Relaxed crystal structures

Rb3AsSe4 (Pnma), relaxed in r2SCAN+rVV10:
{"group": "Pnma", "cell": {"a": 9.631, "b": 11.32, "c": 9.926}, "sites": [["Rb", "4c", 0.1479, 0.25, 0.0902], ["Rb", "8d", 0.0504, 0.5423, 0.305], ["As", "4c", 0.2264, 0.25, 0.5254], ["Se", "4c", 0.0097, 0.25, 0.4185], ["Se", "4c", 0.195, 0.25, 0.7568], ["Se", "8d", 0.1538, 0.5793, 0.9664]]}

Tl3VSe4 (I-43m), relaxed in r2SCAN+rVV10:
{"group": "I-43m", "cell": {"a": 7.728}, "sites": [["Tl", "6b", 0, 0.5, 0.5], ["V", "2a", 0, 0, 0], ["Se", "8c", 0.1704, 0.1704, 0.1704]]}

MgCd3Se4 (I-42m), relaxed in r2SCAN+rVV10:
{"group": "I-42m", "cell": {"a": 6.057, "c": 12.111}, "sites": [["Mg", "2a", 0, 0, 0], ["Cd", "2b", 0, 0, 0.5], ["Cd", "4d", 0, 0.5, 0.25], ["Se", "8i", 0.2441, 0.2441, 0.1223]]}

K3VSe4 (Pnma), relaxed in r2SCAN+rVV10:
{"group": "Pnma", "cell": {"a": 9.439, "b": 10.833, "c": 9.419}, "sites": [["K", "4c", 0.1367, 0.25, 0.0925], ["K", "8d", 0.0506, 0.5446, 0.2949], ["V", "4c", 0.2151, 0.25, 0.5178], ["Se", "4c", 0.9923, 0.25, 0.4219], ["Se", "4c", 0.1973, 0.25, 0.7579], ["Se", "8d", 0.1681, 0.5767, 0.9496]]}

K3PaSe4 (Cmcm), relaxed in r2SCAN+rVV10:
{"group": "Cmcm", "cell": {"a": 8.774, "b": 8.69, "c": 13.248}, "sites": [["K", "4c", 0, 0.2317, 0.25], ["K", "8e", 0.2579, 0, 0], ["Pa", "4c", 0, 0.723, 0.25], ["Se", "8f", 0, 0.2402, 0.5523], ["Se", "8g", 0.2303, 0.5029, 0.25]]}

Cs3PaSe4 (Pnma), no spin, relaxed in r2SCAN+rVV10:
{"group": "Pnma", "cell": {"a": 10.537, "b": 12.109, "c": 10.656}, "sites": [["Cs", "4c", 0.1447, 0.25, 0.078], ["Cs", "8d", 0.0437, 0.5425, 0.2906], ["Pa", "4c", 0.2245, 0.25, 0.5077], ["Se", "4c", 0.9927, 0.25, 0.4119], ["Se", "4c", 0.2033, 0.25, 0.753], ["Se", "8d", 0.1684, 0.5593, 0.9553]]}

Na3PaSe4 (P2/c), relaxed in r2SCAN+rVV10:
{"group": "P2/c", "cell": {"a": 7.238, "b": 8.383, "c": 7.18, "beta": 109.98}, "sites": [["Na", "2e", 0, 0.1109, 0.25], ["Na", "2e", 0, 0.6311, 0.25], ["Na", "2f", 0.5, 0.88, 0.25], ["Pa", "2f", 0.5, 0.3614, 0.25], ["Se", "4g", 0.2578, 0.1409, 0.0185], ["Se", "4g", 0.2755, 0.3915, 0.4988]]}

Li3PaSe4 (P2/c), relaxed in r2SCAN+rVV10:
{"group": "P2/c", "cell": {"a": 6.77, "b": 7.919, "c": 6.918, "beta": 110.08}, "sites": [["Li", "2e", 0, 0.1086, 0.25], ["Li", "2e", 0, 0.6421, 0.25], ["Li", "2f", 0.5, 0.8834, 0.25], ["Pa", "2f", 0.5, 0.3536, 0.25], ["Se", "4g", 0.2448, 0.123, 0.0049], ["Se", "4g", 0.2557, 0.3847, 0.4999]]}

Li3PaSe4 (I-43m), relaxed in r2SCAN+rVV10:
{"group": "I-43m", "cell": {"a": 11.178}, "sites": [["Pa", "8c", 0.1382, 0.1382, 0.1382], ["Li", "24g", 0.3751, 0.3751, 0.1132], ["Se", "8c", 0.8796, 0.8796, 0.8796], ["Se", "24g", 0.1246, 0.1246, 0.3753]]}

Na3PaSe4 (I-43m), relaxed in r2SCAN+rVV10:
{"group": "I-43m", "cell": {"a": 11.797}, "sites": [["Pa", "8c", 0.1331, 0.1331, 0.1331], ["Na", "24g", 0.3731, 0.3731, 0.1153], ["Se", "8c", 0.8865, 0.8865, 0.8865], ["Se", "24g", 0.1222, 0.1222, 0.3594]]}

Li3PaSe4 (I4/mmm), relaxed in r2SCAN+rVV10:
{"group": "I4/mmm", "cell": {"a": 5.613, "c": 10.91}, "sites": [["Pa", "2a", 0, 0, 0], ["Li", "2b", 0, 0, 0.5], ["Li", "4d", 0, 0.5, 0.25], ["Se", "4c", 0, 0.5, 0], ["Se", "4e", 0, 0, 0.2442]]}

Li3PaSe4 (C2/m), relaxed in r2SCAN+rVV10:
{"group": "C2/m", "cell": {"a": 12.374, "b": 5.589, "c": 11.149, "beta": 116.22}, "sites": [["Pa", "4i", 0.1344, 0, 0.2011], ["Li", "4i", 0.1193, 0, 0.6749], ["Li", "4i", 0.374, 0, 0.5558], ["Li", "4i", 0.3783, 0, 0.0691], ["Se", "4i", 0.12, 0, 0.9411], ["Se", "4i", 0.1226, 0, 0.4339], ["Se", "4i", 0.3749, 0, 0.3104], ["Se", "4i", 0.3724, 0, 0.8123]]}

Cu3VSe4 (P-43m), relaxed in r2SCAN+rVV10:
{"group": "P-43m", "cell": {"a": 5.532}, "sites": [["V", "1a", 0, 0, 0], ["Cu", "3d", 0.5, 0, 0], ["Se", "4e", 0.2454, 0.2454, 0.2454]]}
